Relaxed structures from a DFT study of Mg on Mo's site at the top of the slip by 1/2[11-1] on (112) in Mo (Im-3m)

They can include metastable forms and reference structures, such as a clean host or a free molecule. Learned potentials proposed many of the starting structures, and made any amorphous part.

A guest at one site (MgMo101), relaxed in r2SCAN with the slip held:
102
Lattice="0 -8.9119 0 8.1861 4.4559 0 0.6458 -2.228 22.0509" pbc="T T T"
Mo 0.909 -6.685 0.546
Mo 3.638 -6.684 0.544
Mo 0.91 -2.228 0.544
Mo 3.637 -2.228 0.544
Mo 6.367 -2.228 0.543
Mo 6.369 2.23 0.543
Mo 1.817 -4.456 1.829
Mo 4.55 -4.457 1.832
Mo 7.274 -4.456 1.829
Mo 1.821 0 1.835
Mo 4.549 0.001 1.829
Mo 7.276 0.001 1.831
Mo 2.729 -6.687 3.119
Mo 2.731 -2.226 3.119
Mo 5.456 -2.226 3.119
Mo 8.186 -2.229 3.116
Mo 5.456 2.226 3.12
Mo 8.185 2.23 3.116
Mo 0.908 -8.912 4.4
Mo 0.91 -4.456 4.405
Mo 3.636 -4.455 4.395
Mo 6.372 -4.456 4.413
Mo 3.637 0 4.408
Mo 6.367 -0.001 4.405
Mo 1.818 -6.679 5.69
Mo 4.55 -6.681 5.693
Mo 1.817 -2.232 5.691
Mo 4.551 -2.232 5.695
Mo 7.275 -2.24 5.683
Mo 7.276 2.24 5.684
Mo 2.732 -4.456 6.953
Mo 5.417 -4.456 6.953
Mo 8.199 -4.455 6.991
Mo 2.741 -0.001 6.952
Mo 5.474 0 6.962
Mo 8.181 0 6.951
Mo 6.377 -2.243 8.245
Mo 6.375 2.243 8.243
Mo 3.633 -6.713 8.273
Mo 0.906 -6.646 8.253
Mo 0.907 -2.266 8.252
Mo 3.632 -2.198 8.271
Mo 1.819 -4.454 9.5
Mo 4.509 -4.455 9.533
Mo 7.135 -4.461 9.52
Mo 4.706 0.004 9.514
Mo 7.286 -0.001 9.548
Mg 1.832 -8.912 9.55
Mo 1.544 -6.633 11.037
Mo 1.534 -2.28 11.038
Mo 7.031 -2.226 11.036
Mo 7.029 2.226 11.04
Mo 4.286 -6.659 11.051
Mo 4.281 -2.251 11.051
Mo 2.461 -8.91 12.329
Mo 2.472 -4.456 12.325
Mo 5.197 -4.456 12.32
Mo 7.929 -4.456 12.32
Mo 5.177 -0.001 12.296
Mo 7.926 -0.001 12.33
Mo 0.644 -6.678 13.608
Mo 3.378 -6.683 13.613
Mo 6.102 -6.687 13.609
Mo 0.644 -2.233 13.61
Mo 3.377 -2.229 13.612
Mo 6.102 -2.226 13.607
Mo 1.557 -8.911 14.877
Mo 1.555 -4.457 14.882
Mo 4.287 -4.456 14.879
Mo 7.014 -4.454 14.877
Mo 4.285 -0.001 14.87
Mo 7.007 0 14.874
Mo 2.464 -6.685 16.166
Mo 5.195 -6.683 16.167
Mo 2.464 -2.227 16.166
Mo 5.193 -2.228 16.166
Mo 7.923 -2.229 16.165
Mo 7.923 2.229 16.165
Mo 0.646 -8.912 17.452
Mo 3.374 -8.912 17.451
Mo 0.644 -4.455 17.451
Mo 3.375 -4.456 17.452
Mo 6.105 -4.456 17.454
Mo 6.103 -0.001 17.452
Mo 1.555 -6.683 18.74
Mo 4.285 -6.684 18.739
Mo 7.013 -6.684 18.742
Mo 1.555 -2.228 18.739
Mo 4.284 -2.229 18.74
Mo 7.013 -2.228 18.741
Mo 2.465 -8.911 20.025
Mo 2.465 -4.456 20.026
Mo 5.193 -4.457 20.024
Mo 7.923 -4.456 20.025
Mo 5.194 0 20.024
Mo 7.921 -0.001 20.026
Mo 0.646 -6.684 21.309
Mo 3.374 -6.684 21.31
Mo 6.102 -6.684 21.308
Mo 0.648 -2.228 21.312
Mo 3.374 -2.228 21.31
Mo 6.103 -2.229 21.311

A guest at one site (MgMo101), relaxed in r2SCAN with the slip held:
102
Lattice="0 -8.9119 0 8.1861 4.4559 0 0.6458 -2.228 22.0509" pbc="T T T"
Mo 0.911 -6.685 0.547
Mo 3.64 -6.684 0.54
Mo 0.907 -2.228 0.543
Mo 3.64 -2.228 0.545
Mo 6.363 -2.228 0.542
Mo 6.368 2.229 0.544
Mo 1.822 -4.458 1.831
Mo 4.544 -4.459 1.828
Mo 7.278 -4.455 1.829
Mo 1.822 0.001 1.832
Mo 4.544 0.003 1.829
Mo 7.278 -0.001 1.828
Mo 2.722 -6.684 3.125
Mo 2.729 -2.229 3.113
Mo 5.467 -2.228 3.123
Mo 8.18 -2.228 3.107
Mo 5.458 2.228 3.121
Mo 8.189 2.228 3.121
Mo 0.909 -8.92 4.402
Mo 0.909 -4.448 4.402
Mo 3.644 -4.449 4.399
Mo 6.362 -4.448 4.397
Mo 3.644 -0.008 4.4
Mo 6.361 -0.007 4.396
Mo 1.826 -6.684 5.65
Mo 4.55 -6.684 5.691
Mo 1.829 -2.228 5.687
Mo 4.527 -2.228 5.685
Mo 7.293 -2.229 5.717
Mo 7.262 2.228 5.688
Mo 8.18 -4.491 6.947
Mo 8.179 0.034 6.945
Mo 2.729 -4.481 6.974
Mo 5.463 -4.454 6.953
Mo 2.728 0.026 6.973
Mo 5.464 -0.001 6.952
Mo 3.657 -2.228 8.237
Mo 6.294 -2.228 8.243
Mg 0.9 -6.684 8.292
Mo 3.696 -6.682 8.265
Mo 0.913 -2.228 8.253
Mo 6.37 2.227 8.255
Mo 4.534 -4.462 9.548
Mo 7.266 -4.429 9.508
Mo 4.535 0.005 9.546
Mo 7.259 -0.031 9.511
Mo 1.854 -8.993 9.569
Mo 1.839 -4.37 9.566
Mo 1.594 -6.679 11.014
Mo 4.247 -2.228 11.026
Mo 6.999 -2.232 11.043
Mo 7.026 2.229 11.022
Mo 4.301 -6.687 11.061
Mo 1.538 -2.227 11.083
Mo 2.461 -8.902 12.325
Mo 2.464 -4.466 12.324
Mo 5.194 -4.463 12.328
Mo 7.922 -4.447 12.317
Mo 5.199 0.005 12.328
Mo 7.921 -0.008 12.317
Mo 0.649 -6.684 13.602
Mo 3.375 -6.685 13.606
Mo 6.112 -6.683 13.608
Mo 0.643 -2.229 13.619
Mo 3.372 -2.228 13.61
Mo 6.095 -2.227 13.6
Mo 1.554 -8.908 14.88
Mo 1.553 -4.458 14.879
Mo 4.286 -4.456 14.881
Mo 7.014 -4.454 14.879
Mo 4.285 0.001 14.879
Mo 7.012 -0.004 14.881
Mo 2.465 -6.683 16.164
Mo 5.195 -6.685 16.165
Mo 2.465 -2.227 16.164
Mo 5.193 -2.23 16.163
Mo 7.922 -2.227 16.158
Mo 7.921 2.228 16.165
Mo 0.645 -8.911 17.453
Mo 3.375 -8.913 17.454
Mo 0.646 -4.456 17.454
Mo 3.374 -4.456 17.452
Mo 6.103 -4.455 17.453
Mo 6.103 0 17.452
Mo 1.555 -6.684 18.737
Mo 4.285 -6.684 18.738
Mo 7.012 -6.685 18.74
Mo 1.555 -2.228 18.737
Mo 4.285 -2.228 18.739
Mo 7.012 -2.227 18.741
Mo 2.465 -8.911 20.023
Mo 2.465 -4.456 20.025
Mo 5.192 -4.457 20.024
Mo 7.925 -4.456 20.026
Mo 5.192 0 20.027
Mo 7.923 0 20.024
Mo 0.645 -6.685 21.311
Mo 3.373 -6.684 21.307
Mo 6.106 -6.683 21.307
Mo 0.646 -2.227 21.31
Mo 3.372 -2.229 21.306
Mo 6.105 -2.229 21.307

A guest at one site (MgMo101), relaxed in r2SCAN with the slip held:
102
Lattice="0 -8.9119 0 8.1861 4.4559 0 0.6458 -2.228 22.0509" pbc="T T T"
Mo 0.91 -6.685 0.543
Mo 3.641 -6.685 0.547
Mo 0.91 -2.227 0.543
Mo 3.64 -2.227 0.546
Mo 6.364 -2.225 0.542
Mo 6.364 2.225 0.542
Mo 1.819 -4.455 1.835
Mo 4.55 -4.457 1.828
Mo 7.284 -4.456 1.837
Mo 1.813 0.001 1.82
Mo 4.544 0 1.837
Mo 7.277 0 1.837
Mo 2.728 -6.676 3.114
Mo 2.729 -2.236 3.113
Mo 5.465 -2.236 3.114
Mo 8.179 -2.235 3.108
Mo 5.464 2.235 3.114
Mo 8.179 2.236 3.108
Mo 0.918 -8.913 4.428
Mo 0.903 -4.455 4.406
Mo 3.648 -4.456 4.401
Mo 6.342 -4.455 4.405
Mo 3.647 0 4.35
Mo 6.372 0 4.404
Mo 4.547 -6.708 5.708
Mo 1.812 -6.634 5.664
Mo 1.813 -2.276 5.665
Mo 4.545 -2.204 5.706
Mo 7.286 -2.229 5.687
Mo 7.285 2.227 5.686
Mo 8.133 -4.456 6.949
Mo 2.732 -4.455 6.97
Mo 5.462 -4.456 6.965
Mg 2.727 -0.001 6.959
Mo 5.511 0 6.969
Mo 8.18 0 6.973
Mo 0.917 -6.709 8.236
Mo 0.908 -2.202 8.236
Mo 3.638 -6.646 8.281
Mo 3.644 -2.266 8.286
Mo 6.36 -2.225 8.263
Mo 6.363 2.224 8.265
Mo 1.808 -4.454 9.539
Mo 4.585 -4.459 9.534
Mo 7.284 -4.451 9.539
Mo 4.503 0 9.494
Mo 7.316 -0.001 9.543
Mo 1.792 -8.915 9.57
Mo 1.555 -6.678 11.041
Mo 4.292 -6.705 11.044
Mo 1.567 -2.236 11.042
Mo 4.284 -2.211 11.045
Mo 7.008 -2.231 11.046
Mo 7 2.236 11.045
Mo 2.457 -8.912 12.329
Mo 2.471 -4.457 12.319
Mo 5.188 -4.455 12.322
Mo 7.926 -4.457 12.317
Mo 5.195 0.002 12.312
Mo 7.924 -0.001 12.319
Mo 0.644 -6.683 13.609
Mo 3.375 -6.685 13.605
Mo 6.104 -6.685 13.61
Mo 0.644 -2.23 13.607
Mo 3.377 -2.225 13.606
Mo 6.102 -2.227 13.608
Mo 1.555 -8.912 14.878
Mo 1.557 -4.455 14.878
Mo 4.286 -4.456 14.88
Mo 7.01 -4.456 14.876
Mo 4.284 0 14.881
Mo 7.012 0 14.876
Mo 2.464 -6.684 16.165
Mo 5.193 -6.684 16.164
Mo 2.463 -2.229 16.164
Mo 5.194 -2.227 16.166
Mo 7.924 -2.228 16.165
Mo 7.924 2.228 16.166
Mo 0.645 -8.911 17.454
Mo 3.374 -8.91 17.452
Mo 0.645 -4.457 17.452
Mo 3.374 -4.457 17.451
Mo 6.104 -4.456 17.452
Mo 6.105 -0.001 17.452
Mo 1.555 -6.684 18.739
Mo 4.285 -6.684 18.739
Mo 7.012 -6.685 18.738
Mo 1.557 -2.227 18.74
Mo 4.285 -2.228 18.736
Mo 7.011 -2.227 18.741
Mo 2.465 -8.913 20.025
Mo 2.465 -4.455 20.023
Mo 5.192 -4.457 20.022
Mo 7.924 -4.457 20.023
Mo 5.192 0.001 20.023
Mo 7.924 0.001 20.022
Mo 0.646 -6.683 21.309
Mo 3.373 -6.683 21.309
Mo 6.104 -6.683 21.31
Mo 0.642 -2.228 21.308
Mo 3.375 -2.229 21.314
Mo 6.106 -2.228 21.306

A guest at one site (MgMo101), relaxed in r2SCAN with the slip held:
102
Lattice="0 -8.9119 0 8.1861 4.4559 0 0.6458 -2.228 22.0509" pbc="T T T"
Mg 0.911 -6.683 0.543
Mo 3.688 -6.684 0.548
Mo 0.909 -2.228 0.544
Mo 3.649 -2.229 0.537
Mo 6.317 -2.228 0.54
Mo 6.356 2.228 0.553
Mo 4.537 -4.455 1.841
Mo 7.279 -4.431 1.818
Mo 4.536 0 1.84
Mo 7.28 -0.025 1.82
Mo 1.827 -4.41 1.852
Mo 1.827 -0.047 1.853
Mo 2.713 -6.683 3.097
Mo 2.736 -2.227 3.118
Mo 5.452 -2.228 3.121
Mo 5.482 2.228 3.121
Mo 8.178 2.228 3.125
Mo 8.183 -2.229 3.163
Mo 0.909 -8.92 4.412
Mo 3.644 -4.464 4.415
Mo 6.361 -4.462 4.411
Mo 0.911 -4.447 4.412
Mo 3.645 0.007 4.415
Mo 6.36 0.007 4.41
Mo 1.825 -6.684 5.703
Mo 4.54 -6.684 5.689
Mo 1.821 -2.228 5.69
Mo 4.547 -2.228 5.689
Mo 7.277 -2.228 5.688
Mo 7.276 2.228 5.698
Mo 2.727 -4.458 6.967
Mo 5.46 -4.452 6.967
Mo 8.184 -4.455 6.964
Mo 2.728 0.001 6.969
Mo 5.46 -0.003 6.968
Mo 8.185 -0.001 6.963
Mo 0.907 -6.684 8.248
Mo 3.646 -6.683 8.255
Mo 0.909 -2.228 8.256
Mo 3.636 -2.228 8.257
Mo 6.366 -2.228 8.26
Mo 6.365 2.227 8.25
Mo 1.82 -8.908 9.531
Mo 1.818 -4.458 9.535
Mo 4.547 -4.456 9.534
Mo 7.276 -4.456 9.539
Mo 4.55 -0.002 9.541
Mo 7.278 0 9.537
Mo 1.554 -6.683 11.038
Mo 4.278 -6.681 11.04
Mo 1.56 -2.227 11.036
Mo 4.287 -2.231 11.038
Mo 7.009 -2.227 11.041
Mo 7.016 2.225 11.038
Mo 2.465 -8.914 12.311
Mo 2.463 -4.454 12.319
Mo 5.193 -4.456 12.316
Mo 7.925 -4.457 12.317
Mo 5.191 0 12.321
Mo 7.925 0.001 12.317
Mo 0.645 -6.685 13.606
Mo 3.373 -6.683 13.602
Mo 6.104 -6.683 13.602
Mo 0.645 -2.227 13.606
Mo 3.374 -2.229 13.603
Mo 6.105 -2.228 13.603
Mo 1.558 -8.912 14.878
Mo 1.554 -4.456 14.875
Mo 4.287 -4.456 14.876
Mo 7.008 -4.456 14.876
Mo 4.285 0 14.871
Mo 7.012 0 14.875
Mo 2.467 -6.684 16.165
Mo 5.19 -6.686 16.161
Mo 2.467 -2.228 16.164
Mo 5.19 -2.226 16.162
Mo 7.924 -2.23 16.161
Mo 7.924 2.23 16.16
Mo 0.639 -8.912 17.44
Mo 3.375 -4.456 17.448
Mo 3.371 -8.913 17.456
Mo 0.646 -4.455 17.456
Mo 6.111 -4.457 17.456
Mo 6.105 0 17.457
Mo 1.555 -6.677 18.734
Mo 4.291 -6.677 18.734
Mo 7.006 -6.675 18.73
Mo 1.554 -2.236 18.735
Mo 4.291 -2.235 18.735
Mo 7.007 -2.236 18.73
Mo 2.47 -8.912 19.974
Mo 2.475 -4.455 20.019
Mo 5.171 -4.455 20.024
Mo 7.935 -4.456 20.047
Mo 5.198 0 20.022
Mo 7.913 -0.001 20.028
Mo 3.372 -6.708 21.322
Mo 6.113 -6.685 21.302
Mo 0.639 -6.637 21.287
Mo 0.639 -2.274 21.288
Mo 3.371 -2.203 21.322
Mo 6.113 -2.228 21.303

A guest at one site (MgMo101), relaxed in r2SCAN with the slip held:
102
Lattice="0 -8.9119 0 8.1861 4.4559 0 0.6458 -2.228 22.0509" pbc="T T T"
Mo 6.369 -2.202 0.532
Mo 6.37 2.203 0.533
Mo 0.917 -6.731 0.567
Mo 3.628 -6.684 0.553
Mo 0.917 -2.182 0.565
Mo 3.628 -2.228 0.554
Mo 1.806 -4.456 1.81
Mo 4.572 -4.456 1.833
Mo 7.268 -4.456 1.838
Mo 1.827 0.001 1.829
Mo 4.543 0 1.835
Mo 7.271 -0.001 1.879
Mo 2.735 -6.676 3.128
Mo 2.735 -2.236 3.128
Mo 5.451 -2.235 3.124
Mo 8.185 -2.236 3.124
Mo 5.451 2.235 3.124
Mo 8.187 2.237 3.124
Mo 0.91 -8.913 4.403
Mo 0.915 -4.456 4.418
Mo 3.631 -4.455 4.402
Mo 6.366 -4.456 4.411
Mo 3.637 -0.001 4.402
Mo 6.37 0.001 4.402
Mo 1.819 -6.682 5.696
Mo 4.55 -6.687 5.696
Mo 1.818 -2.229 5.697
Mo 4.55 -2.225 5.696
Mo 7.275 -2.228 5.693
Mo 7.275 2.228 5.693
Mo 2.733 -4.457 6.966
Mo 5.456 -4.456 6.963
Mo 8.188 -4.456 6.966
Mo 2.73 0 6.966
Mo 5.456 0 6.97
Mo 8.182 0 6.963
Mo 0.909 -6.683 8.253
Mo 3.638 -6.682 8.258
Mo 0.911 -2.23 8.253
Mo 3.637 -2.23 8.258
Mo 6.367 -2.229 8.259
Mo 6.368 2.231 8.258
Mo 1.821 -8.912 9.531
Mo 1.814 -4.456 9.532
Mo 4.546 -4.457 9.535
Mo 7.276 -4.459 9.533
Mo 4.551 0.001 9.531
Mo 7.279 0.002 9.537
Mo 1.553 -6.686 11.033
Mo 4.281 -6.685 11.039
Mo 1.555 -2.225 11.037
Mo 4.286 -2.227 11.035
Mo 7.018 -2.228 11.038
Mo 7.011 2.228 11.04
Mo 2.464 -8.915 12.313
Mo 2.465 -4.455 12.311
Mo 5.195 -4.454 12.312
Mo 7.92 -4.454 12.318
Mo 5.194 -0.001 12.312
Mo 7.923 -0.001 12.318
Mo 0.65 -6.684 13.607
Mo 3.376 -6.684 13.6
Mo 6.102 -6.684 13.604
Mo 0.644 -2.228 13.604
Mo 3.376 -2.228 13.607
Mo 6.099 -2.227 13.605
Mo 1.557 -8.912 14.877
Mo 1.557 -4.456 14.877
Mo 4.281 -4.459 14.874
Mo 7.014 -4.454 14.874
Mo 4.282 0.003 14.874
Mo 7.013 -0.002 14.875
Mo 2.461 -6.685 16.168
Mo 5.195 -6.683 16.168
Mo 2.466 -2.228 16.159
Mo 5.201 -2.229 16.169
Mo 7.917 -2.228 16.152
Mo 7.922 2.229 16.167
Mo 0.645 -8.921 17.447
Mo 3.381 -8.919 17.447
Mo 0.646 -4.448 17.446
Mo 3.381 -4.448 17.446
Mo 6.097 -4.447 17.442
Mo 6.097 -0.008 17.442
Mo 1.56 -6.683 18.691
Mo 4.289 -6.684 18.736
Mo 7.005 -6.685 18.741
Mo 1.564 -2.228 18.732
Mo 4.26 -2.228 18.737
Mo 7.026 -2.228 18.761
Mo 2.462 -8.886 20.038
Mo 2.463 -4.482 20.038
Mo 5.204 -4.456 20.016
Mo 7.915 -4.502 20.005
Mo 5.204 0 20.017
Mo 7.915 0.047 20.003
Mg 0.646 -6.684 21.311
Mo 3.424 -6.684 21.314
Mo 6.091 -6.683 21.319
Mo 0.646 -2.228 21.311
Mo 3.386 -2.229 21.302
Mo 6.053 -2.228 21.307
